Relaxed crystal structures

Rb2Sr2Nb3O10 (I4/mmm), relaxed in r2SCAN+rVV10:
{"group": "I4/mmm", "cell": {"a": 4.012, "c": 30.32}, "sites": [["Rb", "4e", 0, 0, 0.2929], ["Sr", "4e", 0, 0, 0.4309], ["Nb", "2a", 0, 0, 0], ["Nb", "4e", 0, 0, 0.1363], ["O", "4c", 0, 0.5, 0], ["O", "4e", 0, 0, 0.0645], ["O", "8g", 0, 0.5, 0.1275], ["O", "4e", 0, 0, 0.1967]]}

Cs2Sr2Nb3O10 (I4/mmm), relaxed in r2SCAN+rVV10:
{"group": "I4/mmm", "cell": {"a": 4.028, "c": 31.602}, "sites": [["Cs", "4e", 0, 0, 0.2934], ["Sr", "4e", 0, 0, 0.4337], ["Nb", "2a", 0, 0, 0], ["Nb", "4e", 0, 0, 0.1301], ["O", "4c", 0, 0.5, 0], ["O", "4e", 0, 0, 0.0618], ["O", "8g", 0, 0.5, 0.1221], ["O", "4e", 0, 0, 0.1881]]}

Cs2Sr2Ta3O10 (I4/mmm), relaxed in r2SCAN+rVV10:
{"group": "I4/mmm", "cell": {"a": 4.017, "c": 31.697}, "sites": [["Cs", "4e", 0, 0, 0.2928], ["Sr", "4e", 0, 0, 0.4337], ["Ta", "2a", 0, 0, 0], ["Ta", "4e", 0, 0, 0.1295], ["O", "4c", 0, 0.5, 0], ["O", "4e", 0, 0, 0.0619], ["O", "8g", 0, 0.5, 0.1217], ["O", "4e", 0, 0, 0.1876]]}

Cs3Sr2Ta3O10 (I4/mmm), relaxed in r2SCAN+rVV10:
{"group": "I4/mmm", "cell": {"a": 5.628, "c": 54.674}, "sites": [["Cs", "8g", 0, 0.5, 0.1266], ["Cs", "4e", 0, 0, 0.2156], ["Sr", "8g", 0, 0.5, 0.0389], ["Ta", "2a", 0, 0, 0], ["Ta", "2b", 0, 0, 0.5], ["Ta", "4e", 0, 0, 0.0762], ["Ta", "4e", 0, 0, 0.4238], ["O", "8h", 0.25, 0.25, 0], ["O", "4e", 0, 0, 0.0358], ["O", "4e", 0, 0, 0.4642], ["O", "16m", 0.25, 0.25, 0.0707], ["O", "4e", 0, 0, 0.1095], ["O", "4e", 0, 0, 0.3905]]}

Sr2In2Ta3O10 (I4/mmm), relaxed in r2SCAN+rVV10:
{"group": "I4/mmm", "cell": {"a": 3.953, "c": 33.959}, "sites": [["In", "4e", 0, 0, 0.2393], ["Sr", "4e", 0, 0, 0.4367], ["Ta", "2a", 0, 0, 0], ["Ta", "4e", 0, 0, 0.1242], ["O", "4c", 0, 0.5, 0], ["O", "4e", 0, 0, 0.0576], ["O", "8g", 0, 0.5, 0.1134], ["O", "4e", 0, 0, 0.1771]]}

SrIn2Ta2O7 (I4/mmm), relaxed in r2SCAN+rVV10:
{"group": "I4/mmm", "cell": {"a": 3.927, "c": 26.145}, "sites": [["Sr", "2a", 0, 0, 0], ["In", "4e", 0, 0, 0.2731], ["Ta", "4e", 0, 0, 0.4208], ["O", "2b", 0, 0, 0.5], ["O", "4e", 0, 0, 0.3484], ["O", "8g", 0, 0.5, 0.0708]]}

Fr2Sr2Ta3O10 (I4/mmm), relaxed in r2SCAN+rVV10:
{"group": "I4/mmm", "cell": {"a": 4.019, "c": 32.668}, "sites": [["Fr", "4e", 0, 0, 0.2947], ["Sr", "4e", 0, 0, 0.4357], ["Ta", "2a", 0, 0, 0], ["Ta", "4e", 0, 0, 0.1255], ["O", "4c", 0, 0.5, 0], ["O", "4e", 0, 0, 0.06], ["O", "8g", 0, 0.5, 0.118], ["O", "4e", 0, 0, 0.1819]]}

Cs7Sr4Ta6O20 (I4/mmm), relaxed in r2SCAN+rVV10:
{"group": "I4/mmm", "cell": {"a": 5.626, "c": 63.027}, "sites": [["Cs", "2a", 0, 0, 0], ["Cs", "4e", 0, 0, 0.4401], ["Cs", "8g", 0, 0.5, 0.1399], ["Sr", "8g", 0, 0.5, 0.2162], ["Ta", "4e", 0, 0, 0.25], ["Ta", "4e", 0, 0, 0.1838], ["Ta", "4e", 0, 0, 0.3162], ["O", "8f", 0.25, 0.25, 0.25], ["O", "4e", 0, 0, 0.219], ["O", "4e", 0, 0, 0.281], ["O", "16m", 0.25, 0.25, 0.1887], ["O", "4e", 0, 0, 0.155], ["O", "4e", 0, 0, 0.345]]}

Cs3Sr2Ta3O10 (P21/m), relaxed in r2SCAN+rVV10:
{"group": "P2_1/m", "cell": {"a": 5.655, "b": 5.648, "c": 51.522, "beta": 92.82}, "sites": [["Cs", "2e", 0.5231, 0.25, 0.0264], ["Cs", "2e", -0.0006, 0.25, 0.9736], ["Cs", "2e", 0.6224, 0.25, 0.2888], ["Cs", "2e", -0.1369, 0.25, 0.7112], ["Cs", "2e", 0.3001, 0.25, 0.613], ["Cs", "2e", 0.2334, 0.25, 0.4626], ["Sr", "2e", 0.554, 0.25, 0.114], ["Sr", "2e", -0.0484, 0.25, 0.886], ["Sr", "2e", 0.5857, 0.25, 0.1962], ["Sr", "2e", -0.0904, 0.25, 0.8038], ["Ta", "2e", 0.0346, 0.25, 0.0747], ["Ta", "2e", 0.4675, 0.25, 0.9253], ["Ta", "2e", 0.0696, 0.25, 0.1547], ["Ta", "2e", 0.4307, 0.25, 0.8453], ["Ta", "2e", 0.1051, 0.25, 0.2354], ["Ta", "2e", 0.3938, 0.25, 0.7646], ["O", "2e", 0.0346, 0.25, 0.0389], ["O", "2e", 0.4996, 0.25, 0.9611], ["O", "2e", 0.0231, 0.25, 0.1164], ["O", "2e", 0.4186, 0.25, 0.8836], ["O", "2e", 0.1138, 0.25, 0.1922], ["O", "2e", 0.4412, 0.25, 0.8078], ["O", "2e", 0.1076, 0.25, 0.2706], ["O", "2e", 0.3647, 0.25, 0.7294], ["O", "4f", 0.2865, 0, 0.0813], ["O", "4f", 0.7849, 0, 0.0777], ["O", "4f", 0.3181, 0, 0.1516], ["O", "4f", 0.8203, 0, 0.1567], ["O", "4f", 0.3536, 0, 0.2309], ["O", "4f", 0.8523, 0, 0.2279]]}

Cs3Sr2Ta3O10 (I4/m), relaxed in r2SCAN+rVV10:
{"group": "I4/m", "cell": {"a": 5.606, "c": 54.915}, "sites": [["Cs", "8g", 0, 0.5, 0.1271], ["Cs", "4e", 0, 0, 0.2156], ["Sr", "8g", 0, 0.5, 0.0391], ["Ta", "2a", 0, 0, 0], ["Ta", "2b", 0, 0, 0.5], ["Ta", "4e", 0, 0, 0.0764], ["Ta", "4e", 0, 0, 0.4236], ["O", "8h", 0.2101, 0.2899, 0], ["O", "4e", 0, 0, 0.0356], ["O", "4e", 0, 0, 0.4644], ["O", "16i", 0.2521, 0.2479, 0.0707], ["O", "4e", 0, 0, 0.1095], ["O", "4e", 0, 0, 0.3906]]}
